Relaxed point defects in TeAlGaO6 (P42nm)

Each is one defect in a periodic cell, named by the atoms that it adds and removes. Nearby atoms may have rearranged, and its site needn't be the most stable one. Unless it was free, the lattice is the bulk crystal's, which may come from another functional.

O in place of one Te atom (Al10Ga10O61Te9, charge -4, atomic moments summing to 1.8 μB), loosely relaxed in r2SCAN:
90
Lattice="0 4.5058 8.8541 9.0116 -4.5058 0 4.5058 9.0116 0" pbc="T T T"
Te 4.483 -0.002 0.003
Te 9.003 -0.026 0.008
Te 8.994 4.52 0.012
Ga 2.166 2.17 1.406
Ga 11.354 2.336 1.423
Ga 6.632 6.876 1.438
Ga 6.785 -2.288 1.485
O 5.389 -0.87 1.479
O 9.83 -0.858 1.52
O 3.692 0.845 1.514
O 8.118 0.846 1.498
Ga 6.756 2.25 1.463
O 5.394 3.643 1.484
O 9.824 3.669 1.512
O 3.681 5.351 1.508
O 8.114 5.388 1.483
O 5.394 8.105 1.63
O 12.551 5.468 1.698
Al 4.521 8.997 2.797
O 3.171 3.126 2.947
O 7.608 -1.278 3.046
Al 4.529 -0.039 2.972
Al 9.009 0.011 2.987
O 1.382 1.345 2.997
O 5.884 1.333 2.998
O 10.359 1.367 2.968
O 7.66 3.141 2.997
Al 4.514 4.479 2.95
Al 8.986 4.535 2.97
O 5.894 5.781 3.026
O 10.285 5.911 3.047
O 7.726 7.608 3.027
O 3.129 7.653 3.02
O 0.914 3.613 4.349
O 3.651 0.872 4.359
O 8.157 0.897 4.435
Te 2.278 2.248 4.392
Te 6.782 2.226 4.434
Te 11.247 2.245 4.418
O 5.41 3.586 4.376
O 9.879 3.627 4.386
O 3.614 5.37 4.37
O 8.099 5.371 4.41
O 12.628 5.4 4.398
Te 6.742 6.758 4.408
Te 11.273 6.755 4.446
O 5.382 8.096 4.391
O 9.905 8.135 4.418
O 5.977 10.324 5.846
O 5.893 1.398 5.923
O 10.41 1.407 5.9
O 3.21 3.051 5.853
O 7.597 3.12 5.922
Ga 4.514 4.497 5.87
Ga 9.01 4.52 5.898
O 5.903 5.886 5.909
O 10.391 5.911 5.934
O 3.112 7.607 5.903
O 7.61 7.596 5.911
O 12.09 7.631 5.923
Ga 4.52 9.002 5.863
Ga 8.984 9.007 5.894
Ga 9.118 -0.113 6.003
O 1.005 3.508 7.231
O 8.069 0.949 7.359
Al 6.715 2.284 7.406
O 5.41 3.622 7.409
O 9.886 3.619 7.381
O 3.665 5.409 7.379
O 8.077 5.39 7.416
Al 2.253 6.75 7.413
Al 6.748 6.753 7.391
Al 11.278 6.764 7.43
O 5.43 8.108 7.397
O 9.847 8.114 7.408
O 3.625 9.889 7.364
O 8.099 9.912 7.408
Al 6.713 11.308 7.359
O 8.575 0.438 8.541
O 3.195 3.109 8.792
O 7.615 3.155 8.799
O 10.322 5.815 8.819
O 5.867 5.863 8.813
O 1.5 5.97 8.764
O 12.031 7.536 8.78
O 7.637 7.639 8.812
O 3.197 7.698 8.804
Te 4.519 9.038 8.836
O 5.914 10.33 8.788
O 10.342 10.399 8.797

O in place of one Te atom (Al10Ga10O61Te9, charge +1, atomic moments summing to 2.4 μB), loosely relaxed in r2SCAN:
90
Lattice="0 4.5058 8.8541 9.0116 -4.5058 0 4.5058 9.0116 0" pbc="T T T"
Te 4.533 4.546 -0.001
Ga 2.265 2.28 1.446
Ga 6.741 -2.207 1.454
O 5.36 -0.838 1.477
O 9.871 -0.849 1.475
O 3.624 0.858 1.479
O 8.151 0.856 1.478
Ga 11.223 2.218 1.517
Ga 6.752 2.266 1.47
O 9.898 3.647 1.476
O 5.378 3.683 1.491
O 3.677 5.437 1.475
O 8.163 5.351 1.487
Ga 6.767 6.756 1.466
O 5.473 8.211 1.63
O 12.429 5.321 1.757
O 7.635 -1.316 2.989
Al 4.512 -0.003 2.967
Al 8.999 -0.005 2.966
O 10.352 1.345 3.007
O 1.369 1.362 2.972
O 5.868 1.355 2.989
O 7.679 3.127 2.993
O 3.18 3.158 2.961
Al 4.528 4.519 2.969
Al 9.008 4.497 2.972
O 5.871 5.855 3.003
O 10.354 5.864 2.986
O 3.157 7.625 2.998
O 7.676 7.645 2.992
Al 4.515 9.015 2.997
O 0.915 3.608 4.34
O 3.623 0.871 4.367
O 8.135 0.873 4.415
Te 6.77 2.241 4.432
Te 2.289 2.256 4.399
O 5.433 3.628 4.385
O 9.903 3.612 4.386
O 3.613 5.384 4.391
O 8.112 5.376 4.39
O 12.634 5.395 4.409
Te 2.251 6.751 4.444
Te 6.758 6.762 4.431
Te 11.269 6.758 4.407
O 5.403 8.137 4.415
O 9.902 8.118 4.381
Ga 9.08 -0.059 5.865
O 5.89 1.401 5.922
O 10.394 1.402 5.934
O 3.206 3.068 5.872
Ga 4.515 4.517 5.876
Ga 8.998 4.489 5.883
O 5.899 5.91 5.924
O 10.388 5.884 5.885
O 3.116 7.628 5.915
O 7.628 7.607 5.916
O 12.117 7.596 5.89
Ga 4.517 9.03 5.903
Ga 9.015 9.001 5.875
O 5.924 10.421 5.9
O 7.642 3.056 5.953
O 0.95 3.41 7.179
Al 11.209 6.723 7.312
O 7.967 0.656 7.418
Al 6.668 2.311 7.401
O 5.397 3.649 7.417
O 9.926 3.615 7.432
O 3.581 5.409 7.422
O 8.117 5.398 7.417
Al 2.301 6.807 7.386
Al 6.755 6.773 7.393
O 9.906 8.109 7.406
O 5.424 8.154 7.413
O 8.127 9.891 7.408
O 3.626 9.967 7.425
Al 6.848 11.24 7.377
O 12.787 8.971 8.551
O 12.132 7.773 8.675
O 7.678 3.092 8.792
O 3.145 3.153 8.798
O 5.86 5.892 8.813
O 10.407 5.903 8.808
O 1.369 5.968 8.77
O 7.655 7.639 8.815
O 3.183 7.698 8.811
O 5.902 10.399 8.818
O 10.358 10.39 8.801
Te 4.493 4.53 8.853
Te 9.013 4.515 8.852
Te 9.013 9.004 8.851

O in place of one Te atom (Al10Ga10O61Te9, charge -1, atomic moments summing to 2.6 μB), loosely relaxed in r2SCAN:
90
Lattice="0 4.5058 8.8541 9.0116 -4.5058 0 4.5058 9.0116 0" pbc="T T T"
Te 9.026 -0.004 0.009
Te 9 4.505 0.002
Ga 2.208 2.192 1.408
Ga 6.734 6.814 1.448
Ga 6.774 -2.254 1.454
O 5.387 -0.851 1.476
O 9.883 -0.832 1.495
O 3.666 0.846 1.494
O 8.152 0.862 1.484
Ga 6.753 2.261 1.466
Ga 11.28 2.299 1.473
O 5.377 3.673 1.49
O 9.868 3.663 1.495
O 3.669 5.418 1.47
O 8.137 5.363 1.486
O 5.36 8.073 1.613
O 12.582 5.457 1.713
Al 4.53 9.014 2.911
O 7.648 -1.323 2.998
Al 4.523 -0.014 2.965
Al 9.019 0.007 2.979
O 1.378 1.363 2.992
O 5.872 1.355 2.989
O 10.361 1.37 2.989
O 3.17 3.148 2.955
O 7.674 3.138 2.992
Al 4.505 4.512 2.955
Al 9.001 4.521 2.972
O 5.86 5.861 2.996
O 10.311 5.898 3.008
O 3.151 7.643 3.003
O 7.708 7.626 3.005
O 3.628 0.876 4.366
O 8.132 0.882 4.412
Te 6.772 2.244 4.429
Te 2.281 2.269 4.401
O 0.913 3.632 4.377
O 5.43 3.63 4.376
O 9.899 3.625 4.387
O 3.613 5.38 4.387
O 8.096 5.367 4.401
O 12.628 5.386 4.388
Te 2.25 6.755 4.438
Te 6.756 6.768 4.418
Te 11.273 6.753 4.41
O 5.403 8.133 4.399
O 9.918 8.138 4.39
Ga 9.053 -0.027 5.943
O 5.883 1.41 5.912
O 10.391 1.411 5.93
O 3.201 3.067 5.878
O 7.642 3.063 5.947
Ga 4.527 4.503 5.88
Ga 9.009 4.5 5.895
O 5.907 5.904 5.916
O 10.387 5.905 5.898
O 3.114 7.608 5.923
O 7.625 7.606 5.912
O 12.12 7.6 5.891
Ga 4.509 9.019 5.884
Ga 9.006 9.01 5.877
O 5.926 10.412 5.891
O 0.961 3.441 7.209
Al 11.238 6.757 7.341
O 7.928 0.7 7.415
Al 6.718 2.256 7.415
O 5.421 3.62 7.418
O 9.933 3.641 7.417
O 3.633 5.397 7.399
O 8.121 5.404 7.424
Al 2.265 6.741 7.426
Al 6.758 6.766 7.392
O 5.424 8.131 7.399
O 9.874 8.112 7.396
O 3.618 9.938 7.403
O 8.122 9.897 7.404
Al 6.815 11.244 7.381
O 12.8 8.991 8.594
O 12.057 7.744 8.707
O 3.165 3.135 8.797
O 7.66 3.127 8.791
O 1.388 5.937 8.782
O 5.872 5.881 8.81
O 10.396 5.906 8.811
O 7.646 7.643 8.815
O 3.19 7.685 8.811
Te 4.525 9.04 8.839
O 5.915 10.357 8.802
O 10.34 10.394 8.816
Te 4.504 4.515 8.852

O in place of one Te atom (Al10Ga10O61Te9, charge -3, atomic moments summing to 0.9 μB), loosely relaxed in r2SCAN:
90
Lattice="0 4.5058 8.8541 9.0116 -4.5058 0 4.5058 9.0116 0" pbc="T T T"
Te 9.038 0.002 0.006
Te 8.977 4.536 0.005
Ga 2.151 2.141 1.381
Ga 6.631 6.879 1.439
Ga 6.798 -2.27 1.464
O 5.404 -0.855 1.476
O 9.878 -0.806 1.51
O 3.689 0.842 1.5
O 8.154 0.875 1.482
Ga 6.747 2.26 1.464
Ga 11.316 2.332 1.472
O 5.379 3.662 1.492
O 9.851 3.673 1.494
O 3.673 5.416 1.48
O 8.114 5.374 1.491
O 5.337 8.077 1.602
O 12.533 5.436 1.716
Al 4.535 8.991 2.824
O 3.169 3.137 2.939
O 7.632 -1.289 3.016
Al 4.529 -0.03 2.962
Al 9.021 0.017 2.99
O 1.375 1.347 2.991
O 5.896 1.339 2.994
O 10.357 1.38 2.985
O 7.673 3.134 3
Al 4.504 4.498 2.954
Al 8.99 4.535 2.974
O 5.888 5.793 3.026
O 10.286 5.917 3.027
O 3.127 7.649 3.024
O 7.712 7.613 3.016
O 3.656 0.877 4.351
O 8.157 0.884 4.437
Te 2.282 2.25 4.382
Te 6.787 2.227 4.444
Te 11.253 2.256 4.443
O 0.921 3.623 4.356
O 5.424 3.596 4.383
O 9.887 3.638 4.391
O 3.61 5.371 4.386
O 8.095 5.362 4.415
O 12.624 5.394 4.385
Te 6.743 6.757 4.412
Te 11.271 6.759 4.42
O 5.381 8.097 4.39
O 9.913 8.142 4.4
O 5.978 10.329 5.839
O 5.896 1.397 5.926
O 10.39 1.428 5.917
O 3.208 3.053 5.853
Ga 4.524 4.492 5.883
Ga 9.006 4.517 5.902
O 5.91 5.888 5.918
O 10.381 5.917 5.908
O 3.115 7.615 5.923
O 7.617 7.602 5.909
O 12.1 7.616 5.892
Ga 4.516 9.02 5.863
Ga 8.99 9.013 5.881
Ga 9.117 -0.093 6.001
O 7.643 3.069 5.956
O 0.999 3.49 7.225
Al 11.25 6.774 7.347
O 7.963 0.718 7.429
Al 6.738 2.246 7.427
O 5.434 3.618 7.413
O 9.944 3.69 7.397
O 3.656 5.404 7.388
O 8.116 5.423 7.434
Al 2.241 6.735 7.439
Al 6.746 6.765 7.391
O 5.416 8.122 7.39
O 9.858 8.119 7.41
O 3.624 9.947 7.389
O 8.102 9.911 7.395
Al 6.732 11.294 7.357
O 12.88 8.984 8.602
O 12.05 7.752 8.721
O 3.201 3.1 8.796
O 7.666 3.145 8.793
Te 4.493 4.494 8.849
O 5.868 5.876 8.812
O 10.405 5.918 8.82
O 1.404 5.976 8.758
O 3.195 7.702 8.809
O 7.633 7.652 8.814
Te 4.523 9.042 8.838
O 5.921 10.327 8.787
O 10.333 10.403 8.813

O in place of one Te atom (Al10Ga10O61Te9, charge -5, atomic moments summing to 0.9 μB), loosely relaxed in r2SCAN:
90
Lattice="0 4.5058 8.8541 9.0116 -4.5058 0 4.5058 9.0116 0" pbc="T T T"
Te 4.496 -0.018 0.01
Te 9.004 -0.032 0.008
Te 9.004 4.526 0.009
Ga 2.141 2.145 1.408
Ga 11.378 2.359 1.422
Ga 6.644 6.867 1.434
Ga 6.851 -2.339 1.462
O 5.409 -0.881 1.476
O 9.821 -0.863 1.528
O 3.696 0.832 1.515
O 8.123 0.851 1.496
Ga 6.762 2.249 1.457
O 5.394 3.639 1.486
O 9.831 3.675 1.513
O 3.686 5.35 1.515
O 8.117 5.384 1.481
O 5.418 8.086 1.663
O 12.53 5.451 1.862
Al 4.528 8.987 2.816
O 3.166 3.122 2.943
Al 4.545 -0.05 2.97
Al 9.003 0.014 3
O 1.39 1.337 3.013
O 5.879 1.341 2.981
O 10.361 1.362 2.97
O 7.658 3.157 2.979
Al 4.511 4.475 2.953
Al 8.992 4.542 2.973
O 5.898 5.772 3.03
O 3.142 7.626 3.041
O 7.741 7.599 3.033
O 7.599 -1.248 3.063
O 10.25 5.931 3.068
O 3.65 0.865 4.346
O 8.154 0.924 4.416
Te 6.783 2.235 4.415
Te 11.246 2.23 4.427
Te 2.278 2.25 4.4
O 0.915 3.614 4.362
O 5.404 3.591 4.357
O 9.882 3.621 4.387
O 3.616 5.356 4.377
O 8.095 5.371 4.411
Te 11.286 6.745 4.437
Te 6.744 6.755 4.405
O 5.385 8.09 4.404
O 9.915 8.142 4.424
O 12.63 5.389 4.461
O 5.998 10.302 5.846
O 5.845 1.438 5.885
O 10.421 1.391 5.906
O 3.232 3.037 5.851
O 7.561 3.176 5.886
Ga 4.521 4.491 5.87
Ga 9.014 4.524 5.897
O 5.905 5.885 5.91
O 10.383 5.916 5.938
O 3.117 7.591 5.915
O 7.614 7.593 5.91
O 12.088 7.62 5.923
Ga 4.522 8.993 5.881
Ga 8.988 9.011 5.883
Ga 9.123 -0.134 6.063
O 8.02 1.003 7.152
O 1.036 3.479 7.244
Al 6.721 2.285 7.373
O 5.417 3.624 7.402
O 9.884 3.613 7.376
O 3.673 5.399 7.389
O 8.082 5.396 7.414
Al 2.252 6.735 7.422
Al 6.755 6.75 7.389
Al 11.283 6.766 7.432
O 5.436 8.099 7.403
O 9.85 8.117 7.402
O 3.627 9.884 7.373
O 8.098 9.901 7.403
Al 6.727 11.29 7.357
O 8.352 0.666 8.47
O 3.215 3.091 8.793
O 7.604 3.176 8.784
O 10.322 5.809 8.821
O 5.873 5.862 8.81
O 1.492 5.966 8.763
O 12.032 7.538 8.774
O 7.646 7.64 8.81
O 3.2 7.696 8.813
Te 4.52 9.036 8.84
O 5.925 10.312 8.794
O 10.326 10.414 8.78

Ga in place of one O atom (Al10Ga11O59Te10, charge +1), loosely relaxed in r2SCAN:
90
Lattice="0 4.5058 8.8541 9.0116 -4.5058 0 4.5058 9.0116 0" pbc="T T T"
Te 9.02 4.466 0
O 5.899 5.882 0.004
Ga 6.638 -2.29 1.423
Ga 11.252 2.223 1.434
O 5.376 -0.865 1.49
O 9.848 -0.787 1.494
O 3.664 0.814 1.511
O 8.116 0.892 1.467
Ga 2.461 2.298 1.46
Ga 6.733 2.28 1.464
O 9.882 3.622 1.484
O 5.399 3.684 1.475
O 8.186 5.343 1.495
O 12.641 5.333 1.495
O 3.659 5.386 1.472
Ga 6.813 6.738 1.485
O 5.397 8.149 1.478
Ga 9.372 -2.379 2.697
O 7.68 -1.414 2.927
O 3.272 3.167 2.932
Al 4.447 8.689 2.937
Al 4.566 -0.028 2.978
Al 8.965 0.247 2.978
O 5.874 1.359 2.98
O 10.352 1.403 2.979
O 7.651 3.15 2.994
Al 4.507 4.515 2.956
Al 9.008 4.46 2.965
O 10.384 5.806 2.987
O 5.854 5.892 3.002
O 3.109 7.585 2.983
O 7.704 7.63 2.999
O 9.749 -0.834 4.255
O 12.743 5.422 4.292
O 3.802 0.786 4.425
O 8.069 0.932 4.406
Te 6.72 2.28 4.437
O 9.907 3.598 4.389
O 5.403 3.655 4.394
O 3.606 5.39 4.391
O 8.147 5.373 4.385
Te 6.802 6.742 4.435
Te 11.247 6.698 4.442
O 9.973 8.074 4.379
O 5.459 8.171 4.358
Te 2.378 2.123 4.523
Te 2.238 6.727 4.453
Ga 9.007 -0.045 5.85
O 5.909 1.398 5.934
O 10.404 1.376 5.925
O 7.605 3.12 5.921
Ga 4.502 4.509 5.9
Ga 9.004 4.465 5.888
O 10.433 5.831 5.919
O 5.891 5.92 5.906
O 3.123 7.638 5.89
O 7.649 7.589 5.924
O 12.136 7.557 5.901
Ga 4.581 9.024 5.919
Ga 9.078 8.964 5.924
O 3.158 3.096 5.983
O 5.919 10.346 6.133
O 8.123 0.879 7.39
Al 6.775 2.242 7.386
O 0.925 3.608 7.401
O 5.429 3.62 7.427
O 9.897 3.598 7.416
O 3.61 5.41 7.424
O 8.091 5.391 7.396
Al 11.292 6.733 7.403
Al 2.258 6.772 7.398
Al 6.749 6.754 7.397
O 5.404 8.082 7.442
O 9.941 8.072 7.424
O 3.61 9.895 7.424
O 8.151 9.877 7.438
Al 6.786 11.244 7.443
O 3.168 3.131 8.836
O 7.656 3.104 8.832
Te 0.037 4.507 8.815
Te 4.514 4.502 8.847
Te 8.977 4.518 8.826
O 1.371 5.887 8.809
O 5.865 5.869 8.823
O 10.372 5.861 8.8
O 7.657 7.622 8.808
O 12.178 7.647 8.816
O 3.161 7.665 8.795
O 10.386 10.34 8.789
Te 4.538 9.036 8.851

Ga in place of one O atom (Al10Ga11O59Te10, charge +3), loosely relaxed in r2SCAN:
90
Lattice="0 4.5058 8.8541 9.0116 -4.5058 0 4.5058 9.0116 0" pbc="T T T"
O 1.325 1.327 0.015
O 3.272 3.122 0.048
O 12.117 3.125 0.007
O 5.706 1.445 0.079
Ga 6.733 -2.259 1.488
O 5.366 -0.887 1.493
O 9.831 -0.838 1.542
O 3.526 0.678 1.526
O 8.128 0.82 1.495
Ga 11.152 2.185 1.491
Ga 6.948 2.275 1.472
O 9.835 3.624 1.494
O 5.405 3.731 1.481
O 8.133 5.333 1.488
O 3.651 5.418 1.483
Ga 6.787 6.738 1.477
O 5.371 8.157 1.526
Ga 4.139 2.365 1.615
O 12.843 5.439 1.581
Ga 1.153 1.887 1.796
O 5.726 1.456 2.902
O 7.661 -1.386 2.993
Al 4.506 -0.146 3.009
Al 8.948 0.033 3.012
O 10.288 1.345 3.037
O 7.66 3.139 3.01
O 3.279 3.237 3
Al 9.003 4.504 2.983
Al 4.495 4.69 3.036
O 10.372 5.833 2.99
O 5.84 5.914 2.999
O 3.035 7.564 3
O 7.683 7.581 3.003
Al 4.318 8.729 3.005
O 3.602 0.835 4.336
Te 2.2 2.21 4.34
O 12.667 5.364 4.332
O 5.42 8.158 4.34
O 8.011 0.873 4.381
Te 6.703 2.283 4.442
O 9.874 3.62 4.415
O 0.868 3.654 4.38
O 5.422 3.704 4.397
O 3.571 5.431 4.433
O 8.092 5.362 4.406
Te 11.269 6.725 4.437
O 9.932 8.115 4.395
Te 11.171 2.224 4.501
Te 6.765 6.743 4.459
O 3.098 3.066 5.836
Ga 8.97 -0.016 5.876
O 5.846 1.414 5.912
O 7.617 3.075 5.932
Ga 4.461 4.496 5.893
Ga 8.982 4.489 5.912
O 5.844 5.939 5.937
O 10.384 5.879 5.912
O 3.092 7.607 5.943
O 7.614 7.609 5.927
O 12.121 7.581 5.915
Ga 4.506 9.001 5.87
Ga 8.993 9.009 5.885
O 5.884 10.39 5.899
O 10.351 1.387 5.991
Al 6.777 11.239 7.331
O 8.087 0.842 7.431
Al 6.77 2.217 7.398
O 0.908 3.577 7.389
O 5.434 3.602 7.406
O 8.035 5.369 7.443
Al 6.709 6.789 7.401
Al 11.208 6.762 7.385
O 9.907 8.117 7.416
O 5.407 8.18 7.418
O 3.555 9.936 7.383
O 8.113 9.894 7.417
O 9.926 3.601 7.464
O 3.574 5.351 7.453
Al 2.276 6.76 7.479
O 3.143 3.084 8.796
O 7.665 3.085 8.839
Te 4.504 4.401 8.831
Te 8.975 4.492 8.846
O 10.332 5.854 8.821
O 7.643 7.632 8.796
Te 4.493 9.146 8.796
O 5.866 10.438 8.804
O 10.4 10.356 8.842
Te 4.496 13.412 8.806
Te 9.016 9.01 8.851

Ga in place of one O atom (Al10Ga11O59Te10, charge +5), loosely relaxed in r2SCAN:
90
Lattice="0 4.5058 8.8541 9.0116 -4.5058 0 4.5058 9.0116 0" pbc="T T T"
O 3.141 -1.349 0.008
Te 8.992 -0.062 0.027
Te 4.558 0.045 0.033
Te 4.333 4.354 0.043
Te 4.475 8.923 0.04
Te 8.99 4.535 0.054
O 3.719 5.459 1.441
Ga 6.769 -2.279 1.469
O 5.373 -0.853 1.512
O 9.832 -0.944 1.511
O 8.155 0.813 1.506
O 3.643 0.871 1.499
Ga 2.158 2.149 1.466
Ga 6.827 2.239 1.483
Ga 11.198 2.274 1.491
O 5.406 3.733 1.454
O 9.83 3.653 1.522
O 12.694 5.326 1.523
O 8.083 5.385 1.503
O 5.354 8.041 1.491
Ga 6.937 6.929 1.61
O 3.15 3.234 2.915
O 7.633 -1.422 3.034
Al 8.97 -0.058 2.964
Al 4.559 0.05 2.973
O 1.385 1.336 3.033
O 10.388 1.274 3.003
O 5.841 1.414 2.97
O 7.63 3.178 3.001
Al 8.975 4.47 3.004
Al 4.576 4.605 2.98
O 10.356 5.797 2.996
O 5.945 5.913 3
O 3.121 7.705 3.017
Al 4.525 9.001 3.004
O 7.72 7.729 3.094
O 8.06 0.906 4.3
O 3.7 0.954 4.385
Te 11.254 2.233 4.403
Te 2.388 2.304 4.351
Te 6.698 2.304 4.421
O 9.885 3.571 4.415
O 5.402 3.695 4.392
O 8.157 5.389 4.441
O 3.668 5.465 4.378
Te 11.14 6.737 4.418
O 5.417 8.101 4.382
O 9.895 8.15 4.411
Te 6.826 6.751 4.48
O 0.786 3.484 4.556
O 12.733 5.503 4.614
Ga 8.852 0.388 5.847
O 3.194 3.223 5.825
O 10.425 1.334 5.907
O 5.888 1.401 5.927
O 7.626 3.052 5.928
Ga 9.011 4.439 5.93
Ga 4.566 4.611 5.904
Ga 4.539 8.599 5.915
Ga 8.996 9.047 5.919
O 6.123 10.363 5.922
O 10.388 5.895 5.958
O 5.908 5.985 5.978
O 3.044 7.552 5.964
O 7.622 7.663 5.958
O 12.016 7.711 5.972
Ga 4.545 11.245 6.092
Al 2.608 2.453 7.309
Al 6.711 2.269 7.417
O 9.885 3.538 7.444
O 5.373 3.615 7.431
O 3.61 5.399 7.446
O 8.142 5.374 7.438
Al 2.175 6.658 7.395
Al 6.865 6.737 7.448
O 9.836 8.154 7.443
O 3.713 9.961 7.406
O 8.114 0.865 7.469
Al 11.036 6.803 7.469
O 5.455 8.179 7.518
O 8.054 9.939 7.491
O 5.397 12.333 7.482
O 7.618 3.111 8.823
O 1.357 5.727 8.795
O 5.886 5.916 8.834
O 3.026 7.583 8.808
O 7.674 7.649 8.848
O 12.081 7.633 8.811
O 10.364 10.37 8.839
O 10.387 5.802 8.85

Ga in place of one O atom (Al10Ga11O59Te10, charge -1), loosely relaxed in r2SCAN:
90
Lattice="0 4.5058 8.8541 9.0116 -4.5058 0 4.5058 9.0116 0" pbc="T T T"
O 12.171 3.152 0.002
Ga 6.631 -2.257 1.445
O 9.902 -0.688 1.444
Ga 11.212 2.209 1.437
O 5.356 -0.813 1.479
O 3.626 0.836 1.509
O 8.115 0.969 1.451
Ga 2.361 2.304 1.509
Ga 6.728 2.308 1.454
O 9.836 3.605 1.454
O 5.386 3.697 1.454
O 8.098 5.309 1.459
O 12.668 5.312 1.49
O 3.646 5.39 1.461
Ga 6.801 6.729 1.468
O 5.415 8.134 1.47
Ga 9.3 -2.438 2.71
O 7.768 -1.321 2.72
O 10.242 5.836 2.817
O 3.279 3.198 2.944
Al 4.503 4.522 2.943
Al 9.026 4.49 2.926
Al 4.536 -0.007 2.982
Al 8.913 0.194 2.952
O 5.843 1.398 2.974
O 10.306 1.406 2.991
O 7.644 3.176 2.993
O 5.869 5.854 2.986
O 3.086 7.548 2.976
O 7.7 7.609 2.99
Al 4.5 8.543 2.954
O 4.123 9.831 4.105
O 9.727 -0.794 4.297
O 3.742 0.826 4.417
O 8.039 0.942 4.391
Te 6.716 2.296 4.43
O 9.921 3.638 4.385
O 5.396 3.672 4.396
O 8.157 5.342 4.384
O 3.599 5.406 4.391
Te 6.832 6.684 4.441
O 5.497 8.01 4.382
O 9.913 8.144 4.382
Te 2.324 2.186 4.484
Te 11.214 2.214 4.462
Te 11.17 6.699 4.512
Ga 8.936 -0.056 5.866
O 5.884 1.439 5.933
O 10.371 1.394 5.937
O 7.603 3.135 5.918
Ga 4.488 4.518 5.901
Ga 9.016 4.483 5.916
O 5.915 5.872 5.921
O 7.651 7.573 5.927
O 3.106 7.661 5.874
Ga 9.051 8.99 5.909
Ga 4.606 9.054 5.85
O 3.135 3.122 5.971
O 10.266 5.917 6.094
O 12.075 7.677 6.087
O 5.928 10.361 6.131
O 8.114 0.93 7.416
Al 6.76 2.269 7.395
O 0.922 3.625 7.414
O 5.403 3.637 7.432
O 9.882 3.604 7.434
O 3.591 5.427 7.413
O 8.036 5.379 7.424
Al 2.236 6.787 7.404
Al 6.734 6.76 7.393
Al 11.261 6.778 7.43
O 5.379 8.085 7.405
O 9.908 8.131 7.437
O 3.585 9.891 7.397
O 8.124 9.912 7.423
Al 6.764 11.263 7.434
O 3.156 3.139 8.827
O 7.638 3.133 8.815
Te 0.019 4.519 8.809
Te 8.962 4.545 8.842
O 1.365 5.876 8.783
O 5.829 5.904 8.819
O 10.351 5.901 8.795
O 3.147 7.65 8.811
O 7.623 7.653 8.779
Te 4.506 9.032 8.825
Te 8.992 9.005 8.843
O 5.865 10.393 8.839
O 10.355 10.378 8.788
Te 4.491 4.532 8.851

Ga in place of one O atom (Al10Ga11O59Te10, charge -3), loosely relaxed in r2SCAN:
90
Lattice="0 4.5058 8.8541 9.0116 -4.5058 0 4.5058 9.0116 0" pbc="T T T"
O 8.09 0.954 1.441
Ga 11.216 2.221 1.414
Ga 6.726 2.31 1.447
O 5.417 3.721 1.449
O 8.048 5.308 1.43
Ga 6.662 -2.318 1.493
O 5.385 -0.828 1.463
O 9.875 -0.699 1.454
O 3.655 0.822 1.516
Ga 2.342 2.266 1.477
O 9.809 3.615 1.47
O 3.657 5.392 1.483
Ga 6.759 6.775 1.498
O 5.498 8.124 1.687
O 12.563 5.369 1.844
Ga 9.269 -2.42 2.702
O 7.732 -1.261 2.793
O 10.092 5.905 2.815
Al 8.909 0.207 2.942
O 3.296 3.179 2.908
Al 4.502 4.516 2.941
Al 8.979 4.506 2.923
Al 4.556 -0.041 2.978
O 5.833 1.398 2.964
O 10.303 1.421 2.97
O 7.632 3.177 2.983
O 5.896 5.799 3.016
O 3.081 7.551 3
O 7.754 7.571 3.027
Al 4.454 8.62 2.988
O 4.189 9.878 4.242
O 9.746 -0.76 4.273
O 3.724 0.796 4.388
O 8.04 0.968 4.366
Te 6.703 2.292 4.42
O 9.915 3.648 4.373
O 5.388 3.663 4.382
O 8.123 5.321 4.405
O 3.598 5.394 4.385
Te 6.817 6.686 4.442
O 5.476 7.989 4.417
O 9.948 8.154 4.398
Te 2.33 2.188 4.467
Te 11.216 2.216 4.456
Te 11.159 6.654 4.498
Ga 8.925 -0.078 5.832
O 10.394 1.411 5.924
O 5.836 1.459 5.906
O 7.564 3.165 5.891
Ga 4.507 4.508 5.898
Ga 9.004 4.474 5.91
O 5.915 5.865 5.932
O 7.653 7.56 5.934
O 3.119 7.67 5.867
Ga 9.035 8.989 5.901
Ga 4.645 9.053 5.883
O 3.198 3.101 5.955
O 12.058 7.616 6.031
O 10.229 5.919 6.102
O 6.017 10.313 6.133
O 8.088 0.964 7.203
O 0.96 3.625 7.273
Al 6.78 2.231 7.371
O 5.427 3.619 7.444
O 9.878 3.607 7.41
O 7.997 5.344 7.424
O 3.644 5.435 7.394
Al 2.289 6.828 7.386
Al 6.736 6.753 7.396
Al 11.235 6.753 7.427
O 5.411 8.094 7.426
O 9.887 8.129 7.421
O 3.596 9.883 7.377
O 8.135 9.926 7.433
Al 6.762 11.305 7.412
O 1.518 5.984 8.749
Te 9.043 0.051 8.755
O 7.663 3.07 8.824
O 3.152 3.153 8.823
Te 8.945 4.515 8.835
O 5.83 5.906 8.821
O 10.294 5.861 8.792
O 12.06 7.539 8.82
O 7.637 7.638 8.773
O 3.196 7.698 8.812
Te 8.995 9.009 8.842
Te 4.517 9.068 8.831
O 10.39 10.349 8.793
O 5.849 10.443 8.83
Te 4.501 4.522 8.85
